Relaxed surfaces of IrMn2Os2Fe (P4/mmm)

Miller indices refer to the conventional cell with roughly a = 2.7 Å, c = 10.8 Å. A slab's termination, or an adsorbate's site, needn't be the most stable one. Unless it was free, the lattice is the bulk crystal's, which may come from another functional.

A (103) slab (8 Fe, 8 Ir, 16 Mn and 16 Os atoms), relaxed in r2SCAN:
48
Lattice="5.4275 0 0 2.7138 13.533 0 0 0 20.9615" pbc="T T F"
Mn 4.071 10.857 7.146
Mn 6.784 10.857 7.146
Mn 1.357 6.323 7.163
Mn 4.071 6.323 7.163
Fe 1.357 1.797 7.269
Fe 4.071 1.797 7.269
Os 2.714 3.985 7.304
Os 5.428 3.985 7.304
Ir 2.714 8.617 7.273
Ir 5.428 8.617 7.273
Os 2.714 13.138 7.361
Os 5.428 13.138 7.361
Os 2.714 2.456 9.336
Os 5.428 2.456 9.336
Mn 1.357 4.762 9.405
Mn 4.071 4.762 9.405
Ir 2.714 7.008 9.39
Ir 5.428 7.008 9.39
Mn 4.071 9.296 9.389
Mn 6.784 9.296 9.389
Os 2.714 11.58 9.381
Os 5.428 11.58 9.381
Fe 1.357 0.276 9.454
Fe 4.071 0.276 9.454
Fe 4.071 12.097 11.507
Fe 6.784 12.097 11.507
Os 2.714 0.793 11.58
Os 5.428 0.793 11.58
Mn 1.357 3.077 11.573
Mn 4.071 3.077 11.573
Ir 2.714 5.365 11.571
Ir 5.428 5.365 11.571
Mn 4.071 7.611 11.557
Mn 6.784 7.611 11.557
Os 2.714 9.917 11.625
Os 5.428 9.917 11.625
Os 2.714 12.768 13.601
Os 5.428 12.768 13.601
Ir 2.714 3.756 13.688
Ir 5.428 3.756 13.688
Os 2.714 8.388 13.657
Os 5.428 8.388 13.657
Fe 4.071 10.576 13.692
Fe 6.784 10.576 13.692
Mn 1.357 1.516 13.815
Mn 4.071 1.516 13.815
Mn 1.357 6.05 13.798
Mn 4.071 6.05 13.798

A (103) slab with N added as an adsorbate (16 Fe, 16 Ir, 32 Mn, 1 N and 32 Os atoms, net moment 0.7 μB), relaxed in r2SCAN with the first 48 atoms held:
97
Lattice="10.855 0 0 2.7138 13.533 0 0 0 20.9615" pbc="T T F"
Mn 1.357 6.323 5.913
Mn 4.071 6.323 5.913
Mn 6.784 6.323 5.913
Mn 9.498 6.323 5.913
Mn 4.071 10.857 5.896
Mn 6.784 10.857 5.896
Mn 9.498 10.857 5.896
Mn 12.212 10.857 5.896
Fe 1.357 1.797 6.019
Fe 4.071 1.797 6.019
Fe 6.784 1.797 6.019
Fe 9.498 1.797 6.019
Ir 2.714 8.617 6.023
Ir 5.428 8.617 6.023
Ir 8.141 8.617 6.023
Ir 10.855 8.617 6.023
Os 2.714 3.985 6.054
Os 5.428 3.985 6.054
Os 8.141 3.985 6.054
Os 10.855 3.985 6.054
Os 2.714 13.138 6.111
Os 5.428 13.138 6.111
Os 8.141 13.138 6.111
Os 10.855 13.138 6.111
Os 2.714 2.456 8.086
Os 5.428 2.456 8.086
Os 8.141 2.456 8.086
Os 10.855 2.456 8.086
Ir 2.714 7.008 8.14
Ir 5.428 7.008 8.14
Ir 8.141 7.008 8.14
Ir 10.855 7.008 8.14
Mn 4.071 9.296 8.139
Mn 6.784 9.296 8.139
Mn 9.498 9.296 8.139
Mn 12.212 9.296 8.139
Os 2.714 11.58 8.131
Os 5.428 11.58 8.131
Os 8.141 11.58 8.131
Os 10.855 11.58 8.131
Fe 1.357 0.276 8.204
Fe 4.071 0.276 8.204
Fe 6.784 0.276 8.204
Fe 9.498 0.276 8.204
Mn 1.357 4.762 8.155
Mn 4.071 4.762 8.155
Mn 6.784 4.762 8.155
Mn 9.498 4.762 8.155
Os 2.716 0.799 10.333
Os 5.427 0.797 10.33
Os 8.14 0.794 10.33
Os 10.853 0.798 10.333
Mn 1.359 3.077 10.322
Mn 4.071 3.078 10.322
Mn 6.782 3.078 10.321
Mn 9.497 3.071 10.318
Ir 2.721 5.37 10.334
Ir 5.419 5.371 10.334
Ir 8.143 5.362 10.316
Ir 10.853 5.361 10.315
Mn 4.071 7.631 10.313
Mn 6.778 7.613 10.307
Mn 9.498 7.613 10.307
Mn 12.218 7.613 10.307
Fe 4.07 12.11 10.254
Fe 6.788 12.098 10.254
Fe 9.496 12.093 10.259
Fe 12.206 12.098 10.253
Os 2.713 9.926 10.372
Os 5.428 9.927 10.371
Os 8.138 9.912 10.373
Os 10.857 9.912 10.373
Os 2.705 12.764 12.344
Os 5.434 12.765 12.345
Os 8.139 12.772 12.348
Os 10.855 12.77 12.347
Ir 2.712 3.744 12.44
Ir 5.428 3.747 12.44
Ir 8.146 3.741 12.432
Ir 10.852 3.739 12.432
Os 8.157 8.386 12.411
Os 10.838 8.387 12.411
Fe 4.072 10.615 12.414
Fe 6.798 10.582 12.435
Fe 9.498 10.579 12.443
Fe 12.2 10.581 12.435
Mn 1.312 6.013 12.528
Mn 6.828 6.014 12.527
Mn 9.498 6.049 12.541
Os 2.612 8.393 12.475
Os 5.528 8.393 12.475
Mn 1.357 1.502 12.575
Mn 4.074 1.516 12.569
Mn 6.787 1.512 12.568
Mn 9.497 1.506 12.576
Mn 4.07 5.994 12.605
N 4.07 7.685 13.49

A (103) slab with O added as an adsorbate (16 Fe, 16 Ir, 32 Mn, 1 O and 32 Os atoms, net moment 1.5 μB), relaxed in r2SCAN with the first 48 atoms held:
97
Lattice="10.855 0 0 2.7138 13.533 0 0 0 20.9615" pbc="T T F"
Mn 1.357 6.323 5.913
Mn 4.071 6.323 5.913
Mn 6.784 6.323 5.913
Mn 9.498 6.323 5.913
Mn 4.071 10.857 5.896
Mn 6.784 10.857 5.896
Mn 9.498 10.857 5.896
Mn 12.212 10.857 5.896
Fe 1.357 1.797 6.019
Fe 4.071 1.797 6.019
Fe 6.784 1.797 6.019
Fe 9.498 1.797 6.019
Ir 2.714 8.617 6.023
Ir 5.428 8.617 6.023
Ir 8.141 8.617 6.023
Ir 10.855 8.617 6.023
Os 2.714 3.985 6.054
Os 5.428 3.985 6.054
Os 8.141 3.985 6.054
Os 10.855 3.985 6.054
Os 2.714 13.138 6.111
Os 5.428 13.138 6.111
Os 8.141 13.138 6.111
Os 10.855 13.138 6.111
Os 2.714 2.456 8.086
Os 5.428 2.456 8.086
Os 8.141 2.456 8.086
Os 10.855 2.456 8.086
Ir 2.714 7.008 8.14
Ir 5.428 7.008 8.14
Ir 8.141 7.008 8.14
Ir 10.855 7.008 8.14
Mn 4.071 9.296 8.139
Mn 6.784 9.296 8.139
Mn 9.498 9.296 8.139
Mn 12.212 9.296 8.139
Os 2.714 11.58 8.131
Os 5.428 11.58 8.131
Os 8.141 11.58 8.131
Os 10.855 11.58 8.131
Fe 1.357 0.276 8.204
Fe 4.071 0.276 8.204
Fe 6.784 0.276 8.204
Fe 9.498 0.276 8.204
Mn 1.357 4.762 8.155
Mn 4.071 4.762 8.155
Mn 6.784 4.762 8.155
Mn 9.498 4.762 8.155
Os 2.715 0.795 10.333
Os 5.426 0.795 10.33
Os 8.141 0.793 10.33
Os 10.853 0.794 10.333
Mn 1.359 3.076 10.322
Mn 4.071 3.077 10.322
Mn 6.783 3.077 10.322
Mn 9.498 3.072 10.317
Ir 2.721 5.371 10.334
Ir 5.42 5.371 10.334
Ir 8.143 5.364 10.319
Ir 10.853 5.364 10.318
Mn 4.071 7.623 10.31
Mn 6.778 7.614 10.313
Mn 9.498 7.617 10.306
Mn 12.218 7.614 10.313
Fe 4.07 12.105 10.255
Fe 6.786 12.095 10.255
Fe 9.496 12.094 10.26
Fe 12.208 12.096 10.254
Os 2.717 9.915 10.378
Os 5.424 9.915 10.378
Os 8.14 9.917 10.364
Os 10.856 9.917 10.365
Os 2.703 12.764 12.346
Os 5.437 12.765 12.346
Os 8.137 12.766 12.347
Os 10.856 12.764 12.346
Ir 2.716 3.749 12.44
Ir 8.148 3.742 12.432
Ir 10.85 3.741 12.432
Ir 5.426 3.75 12.44
Os 8.131 8.385 12.406
Os 10.865 8.385 12.406
Fe 4.072 10.61 12.416
Fe 6.796 10.569 12.435
Fe 9.498 10.566 12.437
Fe 12.201 10.568 12.436
Mn 1.309 6.006 12.532
Mn 6.831 6.007 12.531
Mn 9.497 6.061 12.544
Os 2.615 8.391 12.466
Os 5.526 8.391 12.466
Mn 1.358 1.504 12.57
Mn 4.075 1.515 12.57
Mn 6.786 1.508 12.565
Mn 9.497 1.505 12.575
Mn 4.07 6.025 12.591
O 4.071 7.653 13.623

A (103) slab with O added as an adsorbate (16 Fe, 16 Ir, 32 Mn, 1 O and 32 Os atoms, net moment 0.1 μB), relaxed in r2SCAN with the first 48 atoms held:
97
Lattice="10.855 0 0 2.7138 13.533 0 0 0 20.9615" pbc="T T F"
Mn 1.357 6.323 5.913
Mn 4.071 6.323 5.913
Mn 6.784 6.323 5.913
Mn 9.498 6.323 5.913
Mn 4.071 10.857 5.896
Mn 6.784 10.857 5.896
Mn 9.498 10.857 5.896
Mn 12.212 10.857 5.896
Fe 1.357 1.797 6.019
Fe 4.071 1.797 6.019
Fe 6.784 1.797 6.019
Fe 9.498 1.797 6.019
Ir 2.714 8.617 6.023
Ir 5.428 8.617 6.023
Ir 8.141 8.617 6.023
Ir 10.855 8.617 6.023
Os 2.714 3.985 6.054
Os 5.428 3.985 6.054
Os 8.141 3.985 6.054
Os 10.855 3.985 6.054
Os 2.714 13.138 6.111
Os 5.428 13.138 6.111
Os 8.141 13.138 6.111
Os 10.855 13.138 6.111
Os 2.714 2.456 8.086
Os 5.428 2.456 8.086
Os 8.141 2.456 8.086
Os 10.855 2.456 8.086
Ir 2.714 7.008 8.14
Ir 5.428 7.008 8.14
Ir 8.141 7.008 8.14
Ir 10.855 7.008 8.14
Mn 4.071 9.296 8.139
Mn 6.784 9.296 8.139
Mn 9.498 9.296 8.139
Mn 12.212 9.296 8.139
Os 2.714 11.58 8.131
Os 5.428 11.58 8.131
Os 8.141 11.58 8.131
Os 10.855 11.58 8.131
Fe 1.357 0.276 8.204
Fe 4.071 0.276 8.204
Fe 6.784 0.276 8.204
Fe 9.498 0.276 8.204
Mn 1.357 4.762 8.155
Mn 4.071 4.762 8.155
Mn 6.784 4.762 8.155
Mn 9.498 4.762 8.155
Fe 9.496 12.097 10.246
Fe 12.212 12.098 10.247
Os 2.713 0.777 10.306
Os 5.411 0.801 10.349
Os 8.14 0.798 10.334
Os 10.871 0.802 10.348
Mn 1.362 3.069 10.324
Mn 4.066 3.068 10.323
Mn 6.783 3.078 10.32
Mn 9.499 3.079 10.32
Ir 2.715 5.367 10.322
Ir 5.429 5.366 10.32
Ir 8.14 5.367 10.324
Ir 10.853 5.364 10.322
Mn 4.074 7.617 10.308
Mn 6.78 7.615 10.309
Mn 9.497 7.612 10.306
Mn 12.213 7.614 10.305
Fe 4.075 12.108 10.272
Fe 6.779 12.108 10.272
Os 2.717 9.92 10.379
Os 5.427 9.935 10.379
Os 8.138 9.919 10.378
Os 10.855 9.905 10.369
Os 2.649 12.738 12.334
Os 8.205 12.737 12.334
Os 10.854 12.76 12.338
Ir 5.425 3.749 12.435
Ir 8.141 3.748 12.435
Ir 10.858 3.748 12.434
Ir 2.715 3.785 12.42
Os 2.714 8.384 12.41
Os 5.429 8.386 12.41
Os 8.142 8.379 12.408
Os 10.854 8.373 12.408
Fe 9.512 10.548 12.44
Fe 12.197 10.549 12.438
Fe 4.067 10.571 12.439
Fe 6.791 10.571 12.439
Os 5.427 12.722 12.423
Mn 1.353 6.049 12.546
Mn 6.782 6.043 12.549
Mn 9.495 6.039 12.549
Mn 4.076 6.054 12.545
Mn 1.337 1.499 12.598
Mn 4.093 1.499 12.598
Mn 6.785 1.509 12.575
Mn 9.498 1.508 12.575
O 2.714 0.67 13.679

A (103) slab with O added as an adsorbate (16 Fe, 16 Ir, 32 Mn, 1 O and 32 Os atoms), relaxed in r2SCAN with the first 48 atoms held:
97
Lattice="10.855 0 0 2.7138 13.533 0 0 0 20.9615" pbc="T T F"
Mn 1.357 6.323 5.913
Mn 4.071 6.323 5.913
Mn 6.784 6.323 5.913
Mn 9.498 6.323 5.913
Mn 4.071 10.857 5.896
Mn 6.784 10.857 5.896
Mn 9.498 10.857 5.896
Mn 12.212 10.857 5.896
Fe 1.357 1.797 6.019
Fe 4.071 1.797 6.019
Fe 6.784 1.797 6.019
Fe 9.498 1.797 6.019
Ir 2.714 8.617 6.023
Ir 5.428 8.617 6.023
Ir 8.141 8.617 6.023
Ir 10.855 8.617 6.023
Os 2.714 3.985 6.054
Os 5.428 3.985 6.054
Os 8.141 3.985 6.054
Os 10.855 3.985 6.054
Os 2.714 13.138 6.111
Os 5.428 13.138 6.111
Os 8.141 13.138 6.111
Os 10.855 13.138 6.111
Os 2.714 2.456 8.086
Os 5.428 2.456 8.086
Os 8.141 2.456 8.086
Os 10.855 2.456 8.086
Ir 2.714 7.008 8.14
Ir 5.428 7.008 8.14
Ir 8.141 7.008 8.14
Ir 10.855 7.008 8.14
Mn 4.071 9.296 8.139
Mn 6.784 9.296 8.139
Mn 9.498 9.296 8.139
Mn 12.212 9.296 8.139
Os 2.714 11.58 8.131
Os 5.428 11.58 8.131
Os 8.141 11.58 8.131
Os 10.855 11.58 8.131
Fe 1.357 0.276 8.204
Fe 4.071 0.276 8.204
Fe 6.784 0.276 8.204
Fe 9.498 0.276 8.204
Mn 1.357 4.762 8.155
Mn 4.071 4.762 8.155
Mn 6.784 4.762 8.155
Mn 9.498 4.762 8.155
Os 2.714 0.79 10.332
Os 5.428 0.795 10.331
Os 8.14 0.793 10.333
Os 10.854 0.791 10.332
Mn 1.357 3.07 10.315
Mn 4.07 3.072 10.314
Mn 6.785 3.079 10.321
Mn 9.498 3.076 10.321
Ir 2.714 5.355 10.307
Ir 5.414 5.377 10.348
Ir 8.141 5.369 10.326
Ir 10.868 5.376 10.348
Mn 4.058 7.623 10.327
Mn 6.786 7.611 10.298
Mn 9.498 7.611 10.298
Mn 12.224 7.623 10.327
Fe 4.075 12.095 10.257
Fe 6.784 12.099 10.256
Fe 9.497 12.1 10.255
Fe 12.205 12.097 10.256
Os 2.713 9.93 10.371
Os 5.429 9.917 10.364
Os 8.142 9.916 10.366
Os 10.854 9.917 10.365
Os 2.712 12.753 12.34
Os 5.423 12.759 12.349
Os 8.142 12.764 12.346
Os 10.856 12.761 12.347
Ir 2.714 3.706 12.41
Ir 5.43 3.738 12.434
Ir 8.142 3.744 12.438
Ir 10.853 3.738 12.435
Os 5.481 8.396 12.395
Os 8.141 8.385 12.401
Os 10.801 8.397 12.396
Fe 4.059 10.54 12.43
Fe 12.224 10.54 12.43
Fe 6.789 10.577 12.439
Fe 9.496 10.577 12.439
Mn 6.79 6.04 12.548
Mn 9.491 6.04 12.548
Os 2.714 8.404 12.506
Mn 1.35 1.498 12.562
Mn 4.073 1.498 12.561
Mn 6.792 1.501 12.57
Mn 9.499 1.5 12.573
Mn 1.332 6.011 12.588
Mn 4.094 6.012 12.588
O 2.713 6.77 13.656

A (103) slab (16 Fe, 16 Ir, 32 Mn and 32 Os atoms), relaxed in r2SCAN with the first 48 atoms held:
96
Lattice="10.855 0 0 2.7138 13.533 0 0 0 20.9615" pbc="T T F"
Mn 1.357 6.323 5.913
Mn 4.071 6.323 5.913
Mn 6.784 6.323 5.913
Mn 9.498 6.323 5.913
Mn 4.071 10.857 5.896
Mn 6.784 10.857 5.896
Mn 9.498 10.857 5.896
Mn 12.212 10.857 5.896
Fe 1.357 1.797 6.019
Fe 4.071 1.797 6.019
Fe 6.784 1.797 6.019
Fe 9.498 1.797 6.019
Ir 2.714 8.617 6.023
Ir 5.428 8.617 6.023
Ir 8.141 8.617 6.023
Ir 10.855 8.617 6.023
Os 2.714 3.985 6.054
Os 5.428 3.985 6.054
Os 8.141 3.985 6.054
Os 10.855 3.985 6.054
Os 2.714 13.138 6.111
Os 5.428 13.138 6.111
Os 8.141 13.138 6.111
Os 10.855 13.138 6.111
Os 2.714 2.456 8.086
Os 5.428 2.456 8.086
Os 8.141 2.456 8.086
Os 10.855 2.456 8.086
Ir 2.714 7.008 8.14
Ir 5.428 7.008 8.14
Ir 8.141 7.008 8.14
Ir 10.855 7.008 8.14
Mn 4.071 9.296 8.139
Mn 6.784 9.296 8.139
Mn 9.498 9.296 8.139
Mn 12.212 9.296 8.139
Os 2.714 11.58 8.131
Os 5.428 11.58 8.131
Os 8.141 11.58 8.131
Os 10.855 11.58 8.131
Fe 1.357 0.276 8.204
Fe 4.071 0.276 8.204
Fe 6.784 0.276 8.204
Fe 9.498 0.276 8.204
Mn 1.357 4.762 8.155
Mn 4.071 4.762 8.155
Mn 6.784 4.762 8.155
Mn 9.498 4.762 8.155
Os 2.714 0.795 10.332
Os 5.426 0.795 10.332
Os 8.141 0.795 10.332
Os 10.855 0.795 10.332
Mn 1.357 3.077 10.321
Mn 4.071 3.077 10.32
Mn 6.784 3.077 10.321
Mn 9.498 3.076 10.321
Ir 2.714 5.367 10.324
Ir 5.427 5.367 10.324
Ir 8.141 5.365 10.324
Ir 10.855 5.365 10.324
Mn 4.07 7.614 10.31
Mn 6.785 7.611 10.311
Mn 9.498 7.612 10.309
Mn 12.211 7.612 10.311
Fe 4.07 12.097 10.255
Fe 6.783 12.097 10.256
Fe 9.497 12.097 10.256
Fe 12.211 12.097 10.256
Os 2.712 9.916 10.377
Os 5.429 9.916 10.377
Os 8.142 9.917 10.376
Os 10.854 9.918 10.376
Os 2.714 12.772 12.35
Os 5.426 12.772 12.35
Os 8.141 12.772 12.349
Os 10.854 12.772 12.349
Ir 2.716 3.758 12.438
Ir 5.428 3.758 12.438
Ir 8.142 3.756 12.438
Ir 10.856 3.756 12.439
Os 2.71 8.394 12.413
Os 5.433 8.394 12.413
Os 8.14 8.392 12.412
Os 10.857 8.392 12.413
Fe 4.072 10.58 12.438
Fe 6.786 10.579 12.441
Fe 9.499 10.58 12.44
Fe 12.212 10.578 12.442
Mn 6.784 6.053 12.549
Mn 9.498 6.055 12.547
Mn 1.358 1.517 12.568
Mn 4.072 1.517 12.568
Mn 6.786 1.517 12.567
Mn 9.499 1.517 12.568
Mn 1.356 6.053 12.55
Mn 4.07 6.058 12.55
